Relaxed surfaces of Sc5Rh2 (P63/mmc)

Miller indices refer to the conventional cell with roughly a = 8.8 Å, c = 8.4 Å. A slab's termination, or an adsorbate's site, needn't be the most stable one. Unless it was free, the lattice is the bulk crystal's, which may come from another functional.

A (30-32) slab (40 Rh and 100 Sc atoms, net moment 1.3 μB), relaxed in r2SCAN with the first 62 atoms held:
140
Lattice="8.7894 0 0 0 29.4215 0 0 0 27.1476" pbc="T T F"
Rh 0 0.135 11.403
Sc 1.726 2.065 11.405
Sc 7.063 2.065 11.405
Sc 2.669 22.722 11.4
Sc 6.121 22.722 11.4
Rh 4.395 24.652 11.403
Sc 4.395 11.638 11.792
Sc 0 4.707 11.95
Sc 2.669 17.537 11.866
Sc 6.121 17.537 11.866
Rh 0 24.282 12.016
Rh 2.818 4.567 12.182
Rh 5.972 4.567 12.182
Sc 2.751 14.354 12.215
Sc 6.038 14.354 12.215
Sc 0 27.11 12.253
Sc 4.395 6.833 12.488
Sc 0 21.544 12.488
Sc 0 15.979 12.724
Rh 2.818 9.1 12.795
Rh 5.972 9.1 12.795
Sc 2.751 28.734 12.762
Sc 6.038 28.734 12.762
Sc 0 8.96 13.026
Rh 0 18.807 12.961
Sc 2.669 25.552 13.111
Sc 6.121 25.552 13.111
Sc 4.395 2.029 13.184
Sc 1.726 11.602 13.571
Sc 7.063 11.602 13.571
Rh 0 13.532 13.574
Rh 4.395 18.436 13.574
Sc 2.669 20.366 13.577
Sc 6.121 20.366 13.577
Sc 0 0.518 13.964
Sc 1.726 6.417 14.037
Sc 7.063 6.417 14.037
Sc 4.395 23.009 14.121
Rh 4.395 13.162 14.187
Sc 1.643 3.234 14.386
Sc 7.146 3.234 14.386
Sc 4.395 15.99 14.424
Rh 1.577 22.869 14.353
Rh 7.213 22.869 14.353
Sc 4.395 10.424 14.659
Sc 0 25.135 14.659
Sc 4.395 4.858 14.895
Sc 1.643 17.614 14.933
Sc 7.146 17.614 14.933
Rh 1.577 27.401 14.966
Rh 7.213 27.401 14.966
Rh 4.395 7.687 15.132
Sc 4.395 27.261 15.198
Sc 1.726 14.432 15.282
Sc 7.063 14.432 15.282
Sc 0 20.33 15.355
Sc 2.669 0.482 15.742
Sc 6.121 0.482 15.742
Rh 4.395 2.412 15.745
Rh 0 7.316 15.745
Sc 1.726 9.246 15.748
Sc 7.063 9.246 15.748
Sc 4.395 3.638 7.563
Sc 2.403 10.587 7.618
Sc 6.386 10.587 7.618
Sc 2.618 7.134 7.845
Sc 6.171 7.134 7.845
Sc 0 14.831 8.433
Sc 0 8.834 8.577
Sc 0 1.902 8.684
Rh 0 11.74 8.771
Rh 0 6.343 8.87
Rh 2.794 1.988 8.985
Rh 5.996 1.988 8.985
Rh 4.395 11.312 9.044
Rh 4.395 5.895 9.204
Sc 1.761 4.449 9.343
Sc 7.028 4.449 9.343
Sc 2.68 13.24 9.385
Sc 6.109 13.24 9.385
Sc 0 21.929 9.559
Sc 4.395 16.003 9.75
Sc 1.868 28.767 9.745
Sc 6.921 28.767 9.745
Sc 4.395 8.871 9.956
Rh 1.531 15.694 10.233
Rh 7.258 15.694 10.233
Sc 0 18.292 10.246
Sc 1.648 25.343 10.185
Sc 7.142 25.343 10.185
Sc 4.395 3.44 10.51
Sc 1.643 10.471 10.627
Sc 7.146 10.471 10.627
Sc 4.395 19.948 10.643
Sc 4.395 27.101 10.67
Rh 4.395 0.397 10.794
Sc 1.653 7.263 10.892
Sc 7.137 7.263 10.892
Rh 1.685 20.299 10.911
Rh 7.104 20.299 10.911
Sc 0 13.201 11.033
Sc 4.395 18.712 16.137
Rh 2.686 11.668 16.229
Rh 6.103 11.668 16.229
Sc 2.742 24.667 16.243
Sc 6.047 24.667 16.243
Rh 0 2.164 16.414
Sc 0 4.843 16.547
Sc 0 12.025 16.521
Sc 2.76 21.466 16.533
Sc 6.029 21.466 16.533
Sc 0 28.684 16.692
Sc 4.395 13.59 16.847
Rh 2.875 16.341 16.788
Rh 5.915 16.341 16.788
Sc 2.764 6.649 16.974
Sc 6.025 6.649 16.974
Sc 0 23.058 17.122
Sc 0 16.035 17.297
Sc 2.623 3.238 17.385
Sc 6.167 3.238 17.385
Sc 4.395 9.998 17.579
Rh 0 26.09 17.814
Sc 2.629 27.467 17.778
Sc 6.161 27.467 17.778
Sc 1.848 18.673 17.893
Sc 6.941 18.673 17.893
Rh 0 20.497 18.104
Rh 4.395 25.603 18.232
Rh 1.753 0.53 18.333
Rh 7.036 0.53 18.333
Rh 4.395 20.459 18.344
Sc 4.395 0.658 18.618
Sc 4.395 23.11 18.622
Sc 0 2.232 18.994
Sc 1.729 24.823 19.246
Sc 7.06 24.823 19.246
Sc 1.804 21.534 19.494
Sc 6.986 21.534 19.494
Sc 0 28.226 19.591

A (21-31) slab (32 Rh and 80 Sc atoms, net moment 5.2 μB), relaxed in r2SCAN with the first 45 atoms held:
112
Lattice="12.1525 0 0 -3.7401 16.9765 0 0 0 26.6134" pbc="T T F"
Rh -0.253 12.772 11.207
Sc 4.573 11.513 11.28
Sc 9.354 11.52 11.284
Sc 7.351 1.925 11.539
Rh 7.244 4.506 11.719
Sc -0.822 6.63 11.723
Sc 2.31 5.819 11.769
Sc -2.291 14.633 11.837
Sc 5.234 16.276 11.946
Sc 4.347 0.943 12.055
Sc -0.254 9.757 12.123
Sc 2.877 8.946 12.169
Rh 6.964 11.07 12.173
Sc 6.857 13.651 12.353
Sc 4.854 4.056 12.608
Sc 9.635 4.063 12.612
Rh 2.309 2.804 12.685
Sc 8.953 8.659 12.741
Rh 3.785 14.104 12.893
Sc 0.713 14.807 12.933
Rh 7.823 16.251 12.952
Sc 2.029 11.894 13.195
Sc -0.281 2.012 13.307
Sc 5.822 9.107 13.418
Rh 0.028 4.75 13.662
Sc 7.138 6.194 13.681
Rh 4.066 6.898 13.72
Rh 9.282 1.221 13.928
Sc -1.103 12.342 13.873
Sc -1.784 16.938 14.002
Sc 2.997 16.945 14.005
Sc 0.994 7.351 14.261
Rh 0.887 9.932 14.441
Sc 4.974 12.056 14.444
Sc 8.105 11.245 14.49
Sc 7.244 3.082 14.559
Sc 2.617 4.725 14.667
Sc 10.142 6.368 14.776
Sc 5.541 15.182 14.845
Sc 8.673 14.371 14.89
Rh 0.607 16.495 14.894
Sc 4.24 2.1 15.074
Sc -1.503 9.482 15.33
Sc 3.277 9.489 15.333
Rh 8.104 8.229 15.407
Sc 1.289 3.89 7.627
Rh 3.915 3.323 7.748
Sc 2.594 1.028 7.851
Sc 11.632 1.323 8.505
Sc 3.559 6.094 8.633
Sc -1.336 6.458 8.685
Rh 5.997 7.227 8.834
Rh 9.152 11.032 8.832
Sc -2.344 13.492 8.839
Rh -2.537 16.133 8.881
Sc 5.425 1.312 9.1
Sc 4.533 16.655 9.117
Sc 4.138 9.277 9.171
Rh 1.058 5.719 9.281
Sc -0.301 11.108 9.262
Sc 6.869 12.424 9.282
Sc 5.987 4.423 9.437
Sc 9.186 3.385 9.474
Sc 1.116 8.23 9.778
Sc -0.03 15.648 9.907
Sc 7.456 15.543 10.021
Sc 3.077 3.238 10.106
Sc 7.222 9.336 10.13
Rh -1.873 8.646 10.205
Rh 5.141 14.272 10.269
Sc 2.464 13.632 10.426
Sc 8.341 6.467 10.547
Rh 2.043 10.743 10.482
Sc -0.022 3.727 10.649
Rh 10.334 1.404 10.67
Rh 2.569 16.35 10.835
Sc 1.334 0.726 10.96
Sc 5.241 6.956 11.192
Sc 2.597 14.068 15.446
Sc 10.25 3.301 15.649
Rh 5.282 4.693 15.757
Sc 11.583 0.338 15.949
Rh 1.173 2.61 15.868
Sc 5.436 7.434 16.198
Rh 5.843 10.302 16.156
Sc -0.51 14.487 16.162
Rh 2.751 6.745 16.337
Sc 0.819 11.613 16.327
Sc 8.477 0.795 16.516
Sc 0.41 5.459 16.585
Rh -2.453 12.465 16.591
Sc 7.866 5.344 16.695
Sc 6.758 12.813 16.908
Sc 2.403 0.731 17.13
Sc 1.808 16.607 17.19
Rh 6.661 15.362 17.326
Sc 1.082 8.582 17.399
Sc 8.24 10.003 17.384
Sc 6.132 2.732 17.517
Sc 3.38 4.465 17.524
Sc 3.72 11.714 17.47
Rh 10.396 4.88 17.727
Sc 10.194 7.453 17.815
Rh -1.219 9.932 17.801
Rh 1.648 13.698 17.773
Sc -3.091 14.854 17.935
Sc 4.211 14.933 18.028
Sc -0.052 2.708 18.106
Sc -0.958 12.28 18.65
Sc 8.971 3.04 18.756
Rh 7.629 0.735 18.876
Sc 10.227 0.192 19.018

A (10-10) slab (16 Rh and 40 Sc atoms, net moment 4.6 μB), relaxed in r2SCAN with the first 22 atoms held:
56
Lattice="8.3922 0 0 0 8.7894 0 0 0 29.4841" pbc="T T F"
Sc 4.641 4.395 11.98
Sc 7.948 4.395 11.98
Rh 2.098 0 12.525
Rh 2.098 4.395 13.241
Sc 0.445 1.726 13.521
Sc 3.751 1.726 13.521
Sc 0.445 7.063 13.521
Sc 3.751 7.063 13.521
Rh 6.294 2.818 14.151
Rh 6.294 5.972 14.151
Sc 6.294 0 14.422
Sc 0 4.395 15.062
Sc 4.196 4.395 15.062
Sc 2.098 0 15.701
Rh 2.098 2.818 15.972
Rh 2.098 5.972 15.972
Sc 4.641 1.726 16.603
Sc 7.948 1.726 16.603
Sc 4.641 7.063 16.603
Sc 7.948 7.063 16.603
Rh 6.294 4.395 16.883
Rh 6.294 0 17.599
Sc 0.235 0 7.467
Sc 3.961 0 7.467
Sc 2.098 4.395 8.06
Rh 2.098 1.551 8.562
Rh 2.098 7.238 8.562
Rh 6.294 0 9.129
Sc 4.64 2.635 9.064
Sc 7.949 2.635 9.064
Sc 4.64 6.154 9.064
Sc 7.949 6.154 9.064
Rh 6.294 4.395 9.93
Sc 0.442 0 10.53
Sc 3.754 0 10.53
Sc 2.098 2.766 10.95
Sc 2.098 6.023 10.95
Sc 6.294 1.655 11.593
Sc 6.294 7.134 11.593
Sc 0.482 4.395 18.222
Sc 3.714 4.395 18.222
Sc 2.098 1.637 18.576
Sc 2.098 7.153 18.576
Sc 6.294 2.744 19.147
Sc 6.294 6.046 19.147
Sc 4.665 0 19.62
Sc 7.924 0 19.62
Rh 2.098 4.395 20.408
Rh 2.098 0 20.622
Sc 0.41 2.581 21.127
Sc 3.786 2.581 21.127
Sc 0.41 6.208 21.127
Sc 3.786 6.208 21.127
Rh 6.294 1.577 21.393
Rh 6.294 7.213 21.393
Sc 6.294 4.395 21.853

A (20-23) slab (40 Rh and 100 Sc atoms, net moment 3.9 μB), relaxed in r2SCAN with the first 45 atoms held:
140
Lattice="8.7894 0 0 4.3947 28.3404 0 0 0 25.7961" pbc="T T F"
Sc 2.669 3.465 11.011
Sc 6.121 3.465 11.011
Rh 8.789 7.68 11.069
Sc 1.643 0.403 11.21
Sc 7.146 0.403 11.21
Sc 8.789 24.692 11.584
Sc 6.038 20.641 11.958
Sc 11.541 20.641 11.958
Rh 4.395 13.364 12.099
Sc 7.063 17.579 12.157
Sc 10.515 17.579 12.157
Sc 8.789 10.202 12.371
Sc 4.395 5.697 12.526
Rh 8.789 12.787 12.523
Sc 8.789 2.751 12.64
Sc 2.669 8.433 12.567
Sc 6.121 8.433 12.567
Rh 1.577 5.479 12.687
Rh 7.213 5.479 12.687
Sc 4.395 16.074 12.711
Rh 7.213 26.668 12.735
Rh 10.366 26.668 12.735
Sc 4.395 1.057 12.782
Rh 8.789 19.361 12.899
Sc 6.121 23.714 12.855
Sc 11.458 23.714 12.855
Sc 4.395 26.45 12.896
Sc 8.789 21.946 13.051
Sc 7.063 14.569 13.265
Sc 10.515 14.569 13.265
Rh 4.395 18.783 13.323
Sc 2.751 11.507 13.464
Sc 6.038 11.507 13.464
Sc 8.789 7.455 13.838
Sc 2.751 3.404 14.212
Sc 6.038 3.404 14.212
Sc 1.726 0.342 14.411
Sc 7.063 0.342 14.411
Rh 8.789 24.468 14.353
Sc 4.395 21.305 14.625
Sc 8.789 16.801 14.78
Sc 7.063 19.537 14.821
Sc 10.515 19.537 14.821
Rh 4.395 23.89 14.777
Sc 4.395 13.854 14.894
Sc 7.047 26.632 7.527
Sc 10.531 26.632 7.527
Sc 6.087 23.647 7.833
Sc 11.492 23.647 7.833
Sc 4.395 9.802 7.88
Sc 8.789 11.52 7.93
Rh 4.395 18.592 7.942
Rh 8.789 19.646 7.941
Sc 8.789 6.477 8.063
Sc 7.151 14.297 8.111
Sc 10.428 14.297 8.111
Rh 4.395 25.484 8.079
Sc 2.241 1.693 8.358
Sc 6.548 1.693 8.358
Rh 2.641 11.689 8.393
Rh 6.149 11.689 8.393
Sc 4.395 16.197 8.362
Sc 8.789 22.336 8.409
Sc 4.395 4.288 8.453
Rh 1.604 4.431 8.704
Rh 7.186 4.431 8.704
Sc 4.395 27.907 8.735
Sc 6.083 20.57 8.763
Sc 11.495 20.57 8.763
Rh 8.789 25.108 8.784
Sc 7.153 17.623 8.899
Sc 10.426 17.623 8.899
Sc 4.395 13.371 9.474
Sc 1.653 9.44 9.731
Sc 7.136 9.44 9.731
Rh 4.395 1.889 9.789
Rh 8.789 2.201 9.849
Sc 2.642 6.457 9.999
Sc 6.147 6.457 9.999
Sc 8.789 27.547 10.05
Rh 4.395 8.371 10.134
Rh 2.757 15.468 10.327
Rh 6.032 15.468 10.327
Rh 7.121 22.754 10.346
Rh 10.458 22.754 10.346
Sc 4.395 22.87 10.316
Sc 6.086 25.652 10.313
Sc 11.493 25.652 10.313
Sc 8.789 19.947 10.392
Sc 4.395 18.396 10.48
Sc 7.115 12.498 10.629
Sc 10.464 12.498 10.629
Sc 8.789 15.322 10.605
Sc 8.789 5.032 10.685
Sc 4.395 10.707 10.942
Sc 8.789 27.195 14.837
Sc 8.789 12.187 15.028
Sc 2.728 6.468 15.121
Sc 6.061 6.468 15.121
Sc 4.395 9.27 15.074
Rh 1.663 9.383 15.058
Rh 7.126 9.383 15.058
Rh 2.763 16.646 15.136
Rh 6.027 16.646 15.136
Sc 8.789 4.666 15.346
Rh 8.789 2.012 15.373
Sc 6.16 25.637 15.381
Sc 11.419 25.637 15.381
Rh 4.395 1.591 15.711
Sc 7.172 22.648 15.652
Sc 10.407 22.648 15.652
Sc 4.395 18.665 16.038
Sc 7.156 14.507 16.512
Sc 10.423 14.507 16.512
Rh 8.789 7.061 16.647
Sc 2.713 11.571 16.633
Sc 6.077 11.571 16.633
Sc 4.395 4.086 16.8
Rh 6.001 20.656 16.898
Rh 11.578 20.656 16.898
Rh 7.051 27.644 16.851
Rh 10.528 27.644 16.851
Sc 1.883 2.209 17.015
Sc 6.907 2.209 17.015
Sc 8.789 9.819 17.018
Sc 4.395 27.794 17.075
Sc 4.395 15.909 17.183
Rh 4.395 6.632 17.329
Sc 7.173 17.808 17.32
Sc 10.405 17.808 17.32
Sc 4.395 22.885 17.3
Sc 8.789 25.438 17.264
Sc 8.789 20.571 17.447
Rh 8.789 12.492 17.476
Rh 4.395 13.529 17.454
Sc 2.705 8.487 17.56
Sc 6.084 8.487 17.56
Sc 1.728 5.526 17.92
Sc 7.062 5.526 17.92
Sc 4.395 0.552 18.142
